Relaxed structures from a DFT study of NCCN adsorbed on Ru(0001)

They can include metastable forms and reference structures, such as a clean host or a free molecule. Learned potentials proposed many of the starting structures, and made any amorphous part.

A slab (C2N2Ru64), relaxed in rev-vdW-DF2 with the first 32 atoms held:
68
Lattice="10.8425 0 0 -5.4212 9.3898 0 0 0 22.5" pbc="T T F"
Ru 0 1.565 6
Ru 2.711 1.565 6
Ru 5.421 1.565 6
Ru 8.132 1.565 6
Ru -1.355 3.912 6
Ru 1.355 3.912 6
Ru 4.066 3.912 6
Ru 6.777 3.912 6
Ru -2.711 6.26 6
Ru 0 6.26 6
Ru 2.711 6.26 6
Ru 5.421 6.26 6
Ru -4.066 8.607 6
Ru -1.355 8.607 6
Ru 1.355 8.607 6
Ru 4.066 8.607 6
Ru 1.355 0.783 8.138
Ru 4.066 0.783 8.138
Ru 6.777 0.783 8.138
Ru 9.487 0.783 8.138
Ru 0 3.13 8.138
Ru 2.711 3.13 8.138
Ru 5.421 3.13 8.138
Ru 8.132 3.13 8.138
Ru -1.355 5.477 8.138
Ru 1.355 5.477 8.138
Ru 4.066 5.477 8.138
Ru 6.777 5.477 8.138
Ru -2.711 7.825 8.138
Ru 0 7.825 8.138
Ru 2.711 7.825 8.138
Ru 5.421 7.825 8.138
Ru 2.718 6.261 10.229
Ru 0.008 1.557 10.272
Ru 2.717 1.569 10.263
Ru 5.427 1.558 10.272
Ru 8.139 1.561 10.264
Ru -1.348 3.911 10.264
Ru 1.359 3.919 10.284
Ru 4.074 3.918 10.286
Ru 6.783 3.91 10.264
Ru -2.701 6.252 10.274
Ru -0.006 6.266 10.255
Ru 5.437 6.267 10.262
Ru -4.052 8.614 10.272
Ru -1.356 8.611 10.273
Ru 1.376 8.598 10.283
Ru 4.06 8.6 10.281
Ru 1.364 0.797 12.329
Ru 4.072 0.796 12.327
Ru 6.796 0.762 12.33
Ru 9.472 0.765 12.332
Ru -0.026 3.102 12.334
Ru 5.448 3.108 12.333
Ru 8.135 3.124 12.321
Ru -1.337 5.475 12.331
Ru 6.768 5.479 12.329
Ru -2.711 7.812 12.329
Ru -0.04 7.856 12.323
Ru 5.475 7.86 12.323
Ru 2.713 3.168 12.399
Ru 1.248 5.42 12.392
Ru 4.18 5.424 12.392
Ru 2.711 7.868 12.413
N 2.723 6.204 13.598
C 2.695 4.867 13.934
C 2.683 4.393 15.265
N 2.672 3.931 16.338

A slab (C2N2Ru64), relaxed in rev-vdW-DF2 with the first 32 atoms held:
68
Lattice="10.8425 0 0 -5.4212 9.3898 0 0 0 22.5" pbc="T T F"
Ru 0 1.565 6
Ru 2.711 1.565 6
Ru 5.421 1.565 6
Ru 8.132 1.565 6
Ru -1.355 3.912 6
Ru 1.355 3.912 6
Ru 4.066 3.912 6
Ru 6.777 3.912 6
Ru -2.711 6.26 6
Ru 0 6.26 6
Ru 2.711 6.26 6
Ru 5.421 6.26 6
Ru -4.066 8.607 6
Ru -1.355 8.607 6
Ru 1.355 8.607 6
Ru 4.066 8.607 6
Ru 1.355 0.783 8.138
Ru 4.066 0.783 8.138
Ru 6.777 0.783 8.138
Ru 9.487 0.783 8.138
Ru 0 3.13 8.138
Ru 2.711 3.13 8.138
Ru 5.421 3.13 8.138
Ru 8.132 3.13 8.138
Ru -1.355 5.477 8.138
Ru 1.355 5.477 8.138
Ru 4.066 5.477 8.138
Ru 6.777 5.477 8.138
Ru -2.711 7.825 8.138
Ru 0 7.825 8.138
Ru 2.711 7.825 8.138
Ru 5.421 7.825 8.138
Ru -2.681 6.264 10.236
Ru 2.71 6.259 10.243
Ru 5.429 1.548 10.256
Ru 0.006 1.558 10.264
Ru 2.721 1.563 10.274
Ru 8.139 1.572 10.281
Ru -1.356 3.911 10.282
Ru 1.364 3.912 10.283
Ru 4.068 3.918 10.266
Ru 6.784 3.915 10.259
Ru 0.014 6.256 10.273
Ru 5.417 6.261 10.274
Ru -4.056 8.599 10.269
Ru -1.355 8.611 10.269
Ru 1.367 8.606 10.274
Ru 4.071 8.603 10.275
Ru 6.779 0.741 12.322
Ru 1.354 0.771 12.327
Ru 4.07 0.761 12.331
Ru 9.498 0.753 12.329
Ru 0.017 3.131 12.324
Ru 2.68 3.102 12.341
Ru -1.308 5.498 12.324
Ru 1.344 5.479 12.325
Ru -2.708 7.814 12.33
Ru -0.001 7.829 12.328
Ru 2.717 7.816 12.327
Ru 5.431 7.842 12.335
Ru 5.367 3.123 12.358
Ru 8.187 3.102 12.412
Ru 4.081 5.468 12.433
Ru 6.772 5.544 12.36
C 6.089 4.423 13.939
N 4.753 4.354 14.021
C 7.145 3.621 14.422
N 8.168 3.039 14.677

A slab (C2N2Ru64), relaxed in rev-vdW-DF2 with the first 32 atoms held:
68
Lattice="10.8425 0 0 -5.4212 9.3898 0 0 0 22.5" pbc="T T F"
Ru 0 1.565 6
Ru 2.711 1.565 6
Ru 5.421 1.565 6
Ru 8.132 1.565 6
Ru -1.355 3.912 6
Ru 1.355 3.912 6
Ru 4.066 3.912 6
Ru 6.777 3.912 6
Ru -2.711 6.26 6
Ru 0 6.26 6
Ru 2.711 6.26 6
Ru 5.421 6.26 6
Ru -4.066 8.607 6
Ru -1.355 8.607 6
Ru 1.355 8.607 6
Ru 4.066 8.607 6
Ru 1.355 0.783 8.138
Ru 4.066 0.783 8.138
Ru 6.777 0.783 8.138
Ru 9.487 0.783 8.138
Ru 0 3.13 8.138
Ru 2.711 3.13 8.138
Ru 5.421 3.13 8.138
Ru 8.132 3.13 8.138
Ru -1.355 5.477 8.138
Ru 1.355 5.477 8.138
Ru 4.066 5.477 8.138
Ru 6.777 5.477 8.138
Ru -2.711 7.825 8.138
Ru 0 7.825 8.138
Ru 2.711 7.825 8.138
Ru 5.421 7.825 8.138
Ru 8.138 1.55 10.256
Ru 0.003 1.572 10.279
Ru 2.719 1.56 10.266
Ru 5.433 1.563 10.266
Ru -1.352 3.911 10.257
Ru 1.351 3.906 10.279
Ru 4.076 3.909 10.273
Ru 6.777 3.904 10.262
Ru -2.703 6.263 10.263
Ru 0.016 6.262 10.256
Ru 2.725 6.254 10.273
Ru 5.428 6.256 10.273
Ru -4.058 8.6 10.273
Ru -1.348 8.598 10.266
Ru 1.36 8.605 10.271
Ru 4.079 8.598 10.273
Ru 1.355 0.787 12.325
Ru 4.068 0.782 12.322
Ru 6.791 0.795 12.323
Ru 9.493 0.752 12.326
Ru 2.707 3.127 12.325
Ru 5.387 3.097 12.336
Ru 1.385 5.488 12.326
Ru 4.081 5.471 12.327
Ru -0.004 7.806 12.324
Ru 2.715 7.822 12.33
Ru 5.435 7.815 12.327
Ru -2.7 7.871 12.336
Ru 0.017 3.12 12.38
Ru 8.121 3.064 12.406
Ru -1.304 5.519 12.406
Ru 6.766 5.484 12.397
N 8.099 4.714 13.768
C -1.582 4.043 13.943
C -0.99 3.702 15.181
N -0.447 3.388 16.166

A slab (C2N2Ru64), relaxed in rev-vdW-DF2 with the first 32 atoms held:
68
Lattice="10.8425 0 0 -5.4212 9.3898 0 0 0 22.5" pbc="T T F"
Ru 0 1.565 6
Ru 2.711 1.565 6
Ru 5.421 1.565 6
Ru 8.132 1.565 6
Ru -1.355 3.912 6
Ru 1.355 3.912 6
Ru 4.066 3.912 6
Ru 6.777 3.912 6
Ru -2.711 6.26 6
Ru 0 6.26 6
Ru 2.711 6.26 6
Ru 5.421 6.26 6
Ru -4.066 8.607 6
Ru -1.355 8.607 6
Ru 1.355 8.607 6
Ru 4.066 8.607 6
Ru 1.355 0.783 8.138
Ru 4.066 0.783 8.138
Ru 6.777 0.783 8.138
Ru 9.487 0.783 8.138
Ru 0 3.13 8.138
Ru 2.711 3.13 8.138
Ru 5.421 3.13 8.138
Ru 8.132 3.13 8.138
Ru -1.355 5.477 8.138
Ru 1.355 5.477 8.138
Ru 4.066 5.477 8.138
Ru 6.777 5.477 8.138
Ru -2.711 7.825 8.138
Ru 0 7.825 8.138
Ru 2.711 7.825 8.138
Ru 5.421 7.825 8.138
Ru -2.673 6.27 10.248
Ru 5.396 6.271 10.249
Ru 0.003 1.564 10.269
Ru 2.72 1.564 10.268
Ru 5.433 1.556 10.268
Ru 8.129 1.558 10.27
Ru -1.353 3.921 10.279
Ru 1.361 3.923 10.281
Ru 4.076 3.921 10.279
Ru 6.784 3.898 10.252
Ru 0.011 6.257 10.26
Ru 2.711 6.254 10.261
Ru -4.058 8.601 10.266
Ru -1.35 8.608 10.268
Ru 1.362 8.606 10.276
Ru 4.074 8.605 10.269
Ru 6.779 0.75 12.328
Ru 1.355 0.772 12.322
Ru 4.07 0.769 12.329
Ru 9.483 0.768 12.328
Ru 0.032 3.109 12.33
Ru 2.682 3.103 12.333
Ru 1.355 5.478 12.325
Ru 6.777 5.563 12.309
Ru -2.706 7.845 12.327
Ru 0 7.827 12.328
Ru 2.718 7.829 12.328
Ru 5.423 7.845 12.327
Ru 5.341 3.111 12.394
Ru 8.214 3.114 12.398
Ru 4.065 5.456 12.449
Ru -1.348 5.459 12.451
C 6.09 4.377 13.961
C 7.458 4.351 13.969
N -2.099 4.416 14.126
N 4.803 4.394 14.128

A slab (C2N2Ru64), relaxed in rev-vdW-DF2 with the first 32 atoms held:
68
Lattice="10.8425 0 0 -5.4212 9.3898 0 0 0 22.5" pbc="T T F"
Ru 0 1.565 6
Ru 2.711 1.565 6
Ru 5.421 1.565 6
Ru 8.132 1.565 6
Ru -1.355 3.912 6
Ru 1.355 3.912 6
Ru 4.066 3.912 6
Ru 6.777 3.912 6
Ru -2.711 6.26 6
Ru 0 6.26 6
Ru 2.711 6.26 6
Ru 5.421 6.26 6
Ru -4.066 8.607 6
Ru -1.355 8.607 6
Ru 1.355 8.607 6
Ru 4.066 8.607 6
Ru 1.355 0.783 8.138
Ru 4.066 0.783 8.138
Ru 6.777 0.783 8.138
Ru 9.487 0.783 8.138
Ru 0 3.13 8.138
Ru 2.711 3.13 8.138
Ru 5.421 3.13 8.138
Ru 8.132 3.13 8.138
Ru -1.355 5.477 8.138
Ru 1.355 5.477 8.138
Ru 4.066 5.477 8.138
Ru 6.777 5.477 8.138
Ru -2.711 7.825 8.138
Ru 0 7.825 8.138
Ru 2.711 7.825 8.138
Ru 5.421 7.825 8.138
Ru 5.424 6.253 10.229
Ru 5.422 1.549 10.272
Ru 0.004 1.559 10.264
Ru 2.722 1.562 10.272
Ru 8.144 1.561 10.274
Ru -1.35 3.908 10.264
Ru 1.363 3.908 10.264
Ru 4.069 3.922 10.281
Ru 6.778 3.895 10.263
Ru 2.729 6.247 10.283
Ru -2.712 6.25 10.286
Ru 0.009 6.259 10.272
Ru -4.069 8.601 10.284
Ru -1.355 8.6 10.263
Ru 1.352 8.606 10.272
Ru 4.057 8.61 10.255
Ru 1.366 0.819 12.334
Ru 4.057 0.767 12.329
Ru 6.788 0.789 12.329
Ru 9.499 0.767 12.331
Ru 0.007 3.13 12.322
Ru 5.418 3.066 12.323
Ru 8.127 3.136 12.329
Ru 2.718 3.151 12.332
Ru -1.322 5.465 12.332
Ru 1.384 5.471 12.33
Ru -0.009 7.813 12.327
Ru 2.664 7.844 12.323
Ru 6.88 5.405 12.392
Ru 4.028 5.457 12.413
Ru -2.743 7.804 12.399
Ru 5.418 7.947 12.391
N 5.479 6.276 13.597
C 6.62 6.973 13.934
C -3.817 7.22 15.265
N -3.421 7.461 16.337
